Relaxed point defects in PdGaCl5 (Pnna)

Each is one defect in a periodic cell, named by the atoms that it adds and removes. Nearby atoms may have rearranged, and its site needn't be the most stable one. Unless it was free, the lattice is the bulk crystal's, which may come from another functional.

One Cl vacancy (Cl39Ga8Pd8, charge +1), relaxed in r2SCAN:
55
Lattice="-7.7982 0 7.5098 -7.7982 0 -7.5098 0 -13.1916 0" pbc="T T T"
Ga -9.17 -9.859 -5.712
Cl -5.733 -6.48 -4.972
Cl -9.381 -1.572 -4.762
Cl -10.018 -11.499 -4.648
Cl -7.705 -8.903 -4.231
Pd -7.759 -6.588 -3.881
Cl -11.482 -4.217 -3.908
Pd -3.867 -6.567 -3.616
Cl -7.775 -4.271 -3.524
Cl -4.23 -8.932 -3.081
Cl -5.431 -1.664 -2.897
Cl -9.732 -6.743 -2.682
Cl -6.689 -11.551 -2.321
Ga -13.049 -9.898 -2.014
Ga -6.344 -3.374 -2.006
Ga -5.399 -10.066 -1.545
Cl -9.694 -0.296 -1.249
Cl -2.016 -0.133 -1.229
Cl -5.439 -5.121 -1.132
Cl -13.901 -8.257 -0.954
Cl -13.287 -4.973 -0.97
Cl -11.554 -10.924 -0.613
Cl -7.53 -2.493 -0.271
Cl -6.508 -8.542 -0.239
Cl -3.986 -10.985 -0.091
Cl -15.434 -2.279 -0.149
Pd -11.691 -0.024 -0.115
Cl -0.249 -10.81 0.055
Pd -7.785 -0.211 0.06
Pd -3.928 -0.141 0.078
Cl -3.863 -2.458 0.266
Cl -9.993 -8.152 0.443
Cl -11.798 -2.315 0.394
Cl -2.395 -8.213 0.897
Cl -9.4 -4.904 0.921
Cl -1.541 -4.967 0.954
Cl -13.634 -12.923 1.108
Ga -8.297 -9.212 1.094
Cl -8.512 -11.402 1.205
Cl -5.858 -0.126 1.335
Ga -2.486 -3.301 1.891
Ga -10.323 -3.231 1.864
Cl -5.884 -6.257 2.464
Cl -9.39 -1.5 2.712
Cl -7.846 -8.729 3.231
Cl -11.432 -4.256 3.6
Pd -3.917 -6.537 3.664
Pd -7.8 -6.435 3.741
Cl -4.157 -8.879 3.756
Cl -7.837 -4.138 4.14
Cl -6.343 -11.491 4.592
Cl -5.452 -1.595 4.746
Cl -9.68 -6.674 5.075
Ga -6.41 -3.245 5.699
Pd -7.826 -13.138 7.452

One Pd vacancy (Cl40Ga8Pd7, charge -2), loosely relaxed in r2SCAN:
55
Lattice="-7.7982 0 7.5098 -7.7982 0 -7.5098 0 -13.1916 0" pbc="T T T"
Cl -7.742 -10.809 -6.814
Ga -9.169 -9.895 -5.533
Cl -9.468 -1.621 -4.963
Cl -5.91 -6.632 -4.93
Cl -10.273 -11.471 -4.555
Cl -8.034 -8.836 -3.771
Pd -3.911 -6.596 -3.744
Pd -7.864 -6.525 -3.668
Cl -7.802 -4.187 -3.616
Cl -3.995 -8.919 -3.381
Cl -11.748 -8.901 -3.337
Cl -5.555 -1.616 -2.98
Cl -6.311 -11.5 -2.797
Cl -9.814 -6.427 -2.436
Ga -6.474 -3.255 -2.003
Ga -5.348 -9.887 -1.796
Ga -12.965 -9.909 -1.654
Cl -9.586 -0.029 -1.463
Cl -2.47 -0.043 -1.405
Cl -5.551 -4.995 -1.16
Cl -13.183 -4.969 -1.128
Cl -6.283 -8.194 -0.877
Cl -13.859 -8.211 -0.735
Cl -7.655 -2.345 -0.287
Cl -11.476 -10.853 -0.226
Cl -4.156 -10.846 -0.137
Pd -11.412 -0.006 -0.018
Pd -7.799 -0.002 -0.004
Pd -4.182 0.001 0.021
Cl -11.453 -2.35 0.128
Cl -4.119 -2.345 0.221
Cl -7.945 -10.852 0.282
Cl -1.732 -4.982 0.739
Cl -9.329 -4.997 0.872
Cl -2.434 -8.219 1.124
Cl -10.048 -8.199 1.164
Cl -13.128 -13.14 1.408
Cl -6.014 -13.17 1.459
Ga -2.634 -3.287 1.653
Ga -10.261 -3.302 1.791
Ga -9.121 -9.941 2.002
Cl -5.785 -6.772 2.416
Cl -9.29 -1.69 2.787
Cl -10.038 -11.577 2.983
Cl -3.855 -4.3 3.331
Cl -11.604 -4.276 3.381
Cl -7.792 -9.007 3.615
Pd -7.714 -6.672 3.681
Pd -3.906 -6.599 3.753
Cl -7.564 -4.359 3.751
Cl -5.332 -1.729 4.538
Cl -9.687 -6.561 4.912
Cl -6.128 -11.575 4.96
Ga -6.444 -3.297 5.518
Cl -7.872 -2.375 6.797

One interstitial Cl atom (Cl41Ga8Pd8, charge +1), loosely relaxed in r2SCAN:
57
Lattice="-7.7982 0 7.5098 -7.7982 0 -7.5098 0 -13.1916 0" pbc="T T T"
Cl -7.992 -10.951 -7.258
Cl -6.788 -0.56 -5.921
Ga -9.276 -9.889 -5.647
Cl -5.847 -6.59 -4.984
Cl -10.225 -11.559 -4.71
Cl -9.39 -1.651 -4.733
Cl -7.942 -8.918 -4.077
Pd -7.818 -6.581 -3.769
Cl -11.8 -8.87 -3.607
Cl -4.005 -8.933 -3.485
Cl -7.694 -4.256 -3.474
Cl -6.252 -11.557 -2.846
Cl -5.439 -1.637 -2.837
Cl -9.784 -6.545 -2.541
Ga -12.882 -9.876 -1.879
Ga -5.366 -9.85 -1.904
Ga -6.328 -3.342 -1.895
Cl -9.449 -0.161 -1.458
Cl -2.249 -13.032 -1.449
Cl -6.379 -8.193 -1.031
Cl -5.318 -4.998 -1.019
Cl -13.79 -8.333 -0.74
Cl -13.509 -4.858 -0.725
Cl -11.196 -10.825 -0.61
Cl -4.195 -10.799 -0.173
Cl -7.51 -2.39 -0.173
Pd -11.26 -13.113 -0.09
Pd -0.418 -0.074 -0.101
Pd -4.044 -13.124 0.008
Pd -7.663 -0.066 0.01
Cl -7.825 -10.916 0.254
Cl -3.874 -2.273 0.262
Cl -11.488 -2.238 0.253
Cl -2.374 -8.245 0.854
Cl -9.317 -4.948 0.864
Cl -9.998 -8.184 0.988
Cl -1.698 -5.009 0.995
Cl -5.852 0 1.426
Cl -12.706 -12.649 1.593
Ga -9.071 -9.88 1.87
Ga -10.211 -3.3 1.869
Ga -2.628 -3.314 1.877
Cl -5.848 -6.595 2.429
Cl -10.113 -11.541 2.771
Cl -9.263 -1.63 2.807
Cl -11.542 -4.271 3.443
Cl -7.789 -8.998 3.529
Cl -3.906 -4.198 3.538
Pd -7.771 -6.653 3.708
Pd -11.675 -6.607 3.741
Pd -3.931 -6.542 3.716
Cl -7.694 -4.326 3.91
Cl -6.09 -11.588 4.869
Cl -5.603 -1.608 4.88
Cl -9.71 -6.655 4.969
Ga -6.614 -3.319 5.639
Cl -8.306 -2.366 6.897

One interstitial Cl atom (Cl41Ga8Pd8, charge -1), relaxed in r2SCAN:
57
Lattice="-7.7982 0 7.5098 -7.7982 0 -7.5098 0 -13.1916 0" pbc="T T T"
Cl -5.899 -9.872 -5.636
Ga -8.029 -9.841 -5.548
Cl -9.667 -1.558 -4.838
Cl -9.135 -11.503 -4.728
Cl -5.973 -6.543 -4.614
Cl -11.581 -8.897 -3.679
Pd -3.913 -6.521 -3.552
Pd -7.944 -6.448 -3.384
Cl -7.959 -4.084 -3.426
Cl -8.046 -8.719 -3.281
Cl -3.876 -8.828 -3.168
Cl -5.607 -1.559 -2.863
Cl -6.162 -11.489 -2.473
Cl -9.986 -6.367 -2.309
Ga -13.01 -9.935 -2.199
Ga -6.536 -3.222 -1.905
Ga -5.149 -9.847 -1.573
Cl -2.148 -0.215 -1.477
Cl -13.994 -8.282 -1.291
Cl -9.659 -0.109 -1.306
Cl -5.619 -4.972 -1.071
Cl -13.336 -5.019 -0.93
Cl -11.679 -10.938 -0.641
Cl -5.963 -8.231 -0.455
Pd -11.701 -0.05 -0.217
Cl -3.723 -10.873 -0.105
Cl -7.626 -2.309 -0.121
Pd -7.783 -13.17 0.033
Pd -3.933 -0.013 -0.031
Cl -11.621 -2.368 0.231
Cl -4.039 -2.355 0.171
Cl -7.997 -10.835 0.275
Cl -13.751 -0.027 0.859
Cl -1.323 -8.255 0.984
Cl -10.305 -8.24 0.953
Cl -9.406 -4.972 0.983
Cl -1.88 -5.021 1.02
Cl -5.834 -13.07 1.281
Ga -2.795 -3.289 1.849
Ga -9.326 -9.893 1.871
Ga -10.357 -3.289 1.889
Cl -5.871 -6.699 2.436
Cl -10.32 -11.545 2.774
Cl -9.388 -1.618 2.794
Cl -8.02 -8.936 3.476
Cl -11.646 -4.196 3.533
Cl -4.046 -4.224 3.518
Pd -7.799 -6.602 3.716
Pd -3.977 -6.566 3.756
Cl -7.625 -4.276 3.879
Cl -6.01 -11.543 4.17
Cl -5.584 -1.616 4.796
Cl -9.675 -6.464 5.054
Ga -6.5 -3.361 5.642
Cl -8.012 -11.061 7.044
Pd -7.905 -0.128 7.11
Cl -7.914 -2.505 7.164

One interstitial Ga atom (Cl40Ga9Pd8, charge +1), relaxed in r2SCAN:
57
Lattice="-7.7982 0 7.5098 -7.7982 0 -7.5098 0 -13.1916 0" pbc="T T T"
Cl -7.973 -10.834 -7.258
Ga -9.308 -9.889 -5.643
Cl -5.782 -6.673 -4.85
Cl -10.198 -11.561 -4.67
Cl -9.344 -1.615 -4.736
Cl -7.971 -8.942 -4.033
Pd -7.83 -6.615 -3.738
Pd -3.831 -6.46 -3.589
Cl -7.727 -4.29 -3.478
Cl -3.727 -8.758 -3.081
Cl -5.971 -11.444 -2.995
Cl -5.582 -1.591 -2.754
Cl -9.827 -6.603 -2.569
Ga -13.059 -9.911 -2.041
Ga -6.41 -3.347 -1.867
Ga -5.255 -9.86 -1.739
Cl -9.642 -0.284 -1.303
Cl -2.039 -13.175 -1.2
Cl -13.38 -4.991 -0.999
Cl -5.401 -5.028 -1.015
Cl -6.421 -8.28 -0.926
Cl -13.784 -8.325 -0.793
Cl -11.542 -11.012 -0.69
Pd -11.64 -0.116 -0.169
Cl -4.128 -10.888 -0.074
Cl -7.614 -2.481 -0.122
Pd -0.042 -13.16 -0.032
Pd -7.796 -0.16 0.083
Pd -3.966 -0.041 0.086
Cl -7.94 -10.982 0.292
Cl -11.676 -2.413 0.261
Cl -3.832 -2.363 0.26
Cl -10.341 -8.326 0.936
Cl -2.385 -8.215 0.883
Cl -9.418 -5.024 1.037
Cl -1.551 -4.97 0.974
Cl -13.593 -13.1 1.085
Cl -5.885 -0.092 1.377
Ga -12.832 -9.866 1.858
Ga -9.161 -9.881 1.856
Ga -10.331 -3.285 1.882
Ga -2.507 -3.292 1.875
Cl -5.871 -6.481 2.359
Cl -9.42 -1.547 2.727
Cl -10.356 -11.429 2.77
Cl -7.939 -8.783 3.422
Cl -11.673 -4.163 3.503
Cl -3.825 -4.214 3.498
Pd -3.949 -6.539 3.645
Pd -7.78 -6.416 3.654
Cl -4.124 -8.881 3.809
Cl -7.595 -4.095 3.86
Cl -6.418 -11.489 4.642
Cl -5.398 -1.552 4.777
Cl -9.625 -6.295 5.041
Ga -6.409 -3.237 5.621
Cl -7.737 -2.294 7.222

Pd in place of one Ga atom (Cl40Ga7Pd9, charge -1), loosely relaxed in r2SCAN:
56
Lattice="-7.7982 0 7.5098 -7.7982 0 -7.5098 0 -13.1916 0" pbc="T T T"
Ga -9.303 -9.896 -5.634
Cl -5.936 -6.733 -5.063
Cl -10.284 -11.579 -4.764
Cl -9.469 -1.667 -4.684
Cl -8.037 -8.971 -3.976
Pd -7.844 -6.63 -3.742
Pd -11.739 -6.622 -3.634
Cl -7.698 -4.296 -3.54
Cl -11.708 -8.934 -3.242
Cl -6.113 -11.598 -3.111
Cl -5.596 -1.666 -2.74
Cl -9.744 -6.505 -2.439
Ga -5.12 -9.943 -2.216
Ga -6.573 -3.316 -1.788
Ga -12.934 -9.85 -1.556
Cl -5.985 -8.22 -1.327
Cl -1.949 -0.105 -1.311
Cl -9.921 -0.042 -1.309
Cl -13.379 -4.938 -1.009
Cl -5.662 -4.975 -0.807
Cl -13.93 -8.196 -0.66
Cl -3.905 -10.857 -0.52
Cl -8.066 -10.812 -0.255
Pd -7.922 -13.121 -0.164
Cl -7.857 -2.317 -0.207
Pd -3.945 -13.166 -0.121
Pd -0.042 -13.17 -0.017
Pd -11.766 -13.11 0.079
Cl -11.607 -10.752 0.071
Cl -0.238 -10.829 0.222
Cl -11.859 -2.257 0.201
Cl -3.986 -2.297 0.313
Cl -8.431 -7.806 0.935
Cl -9.788 -4.947 0.894
Cl -1.679 -4.929 0.914
Cl -5.928 -12.965 1.039
Cl -2.475 -8.211 1.001
Cl -13.732 -13.065 1.306
Pd -8.214 -9.884 1.859
Ga -10.689 -3.301 1.881
Ga -2.667 -3.298 1.874
Cl -5.919 -6.814 2.706
Cl -8.488 -11.962 2.771
Cl -9.79 -1.664 2.883
Cl -3.972 -4.297 3.446
Cl -11.875 -4.343 3.556
Cl -11.595 -9.039 3.664
Pd -11.758 -6.681 3.658
Pd -7.918 -6.663 3.901
Cl -8.072 -8.969 3.98
Cl -7.838 -4.278 3.972
Cl -5.641 -1.619 4.573
Cl -6.013 -11.56 5.049
Cl -9.916 -6.55 5.049
Ga -6.549 -3.283 5.551
Cl -7.691 -2.312 7.294

Ga in place of one Pd atom (Cl40Ga9Pd7, charge +1), relaxed in r2SCAN:
56
Lattice="-7.7982 0 7.5098 -7.7982 0 -7.5098 0 -13.1916 0" pbc="T T T"
Ga -7.998 -0.32 -7.084
Cl -8.064 -11.1 -6.758
Cl -9.053 -1.441 -5.311
Ga -9.36 -9.919 -5.245
Cl -5.928 -6.652 -4.923
Cl -10.404 -11.535 -4.312
Cl -11.283 -4.127 -4.149
Cl -7.962 -8.932 -3.742
Pd -11.641 -6.499 -3.707
Pd -7.855 -6.584 -3.641
Cl -3.952 -8.923 -3.484
Cl -7.77 -4.228 -3.527
Cl -11.931 -8.811 -3.267
Cl -5.515 -1.622 -2.821
Cl -6.159 -11.56 -2.745
Cl -9.77 -6.529 -2.369
Ga -6.477 -3.285 -1.892
Ga -5.217 -9.867 -1.849
Ga -13.164 -9.867 -1.625
Cl -13.098 -5.027 -1.37
Cl -9.813 -0.021 -1.237
Cl -1.832 -0.101 -1.146
Cl -5.51 -4.956 -0.992
Cl -6.122 -8.229 -0.836
Cl -14.161 -8.298 -0.6
Cl -3.844 -10.854 -0.274
Cl -7.717 -2.303 -0.241
Cl -11.801 -10.917 -0.092
Pd -7.838 -13.154 -0.033
Pd -3.906 -13.159 -0.043
Pd -11.754 -0.068 -0.011
Cl -11.668 -2.396 0.119
Cl -7.973 -10.826 0.163
Cl -3.941 -2.303 0.234
Cl -1.465 -4.981 0.656
Cl -9.411 -4.971 0.86
Cl -10.169 -8.231 0.996
Cl -5.86 -13.062 1.165
Cl -2.395 -8.264 1.213
Cl -13.703 -0.15 1.312
Ga -2.455 -3.346 1.538
Ga -10.392 -3.324 1.789
Ga -9.124 -9.861 1.896
Cl -5.694 -6.475 2.419
Cl -9.515 -1.601 2.691
Cl -9.965 -11.524 2.928
Cl -7.69 -8.862 3.371
Cl -11.672 -4.273 3.416
Pd -7.702 -6.531 3.564
Pd -11.7 -6.6 3.707
Cl -7.67 -4.192 3.756
Cl -5.334 -1.571 4.432
Cl -9.661 -6.56 4.813
Cl -6.361 -11.544 5.003
Ga -6.227 -3.317 5.255
Cl -7.497 -2.465 6.983
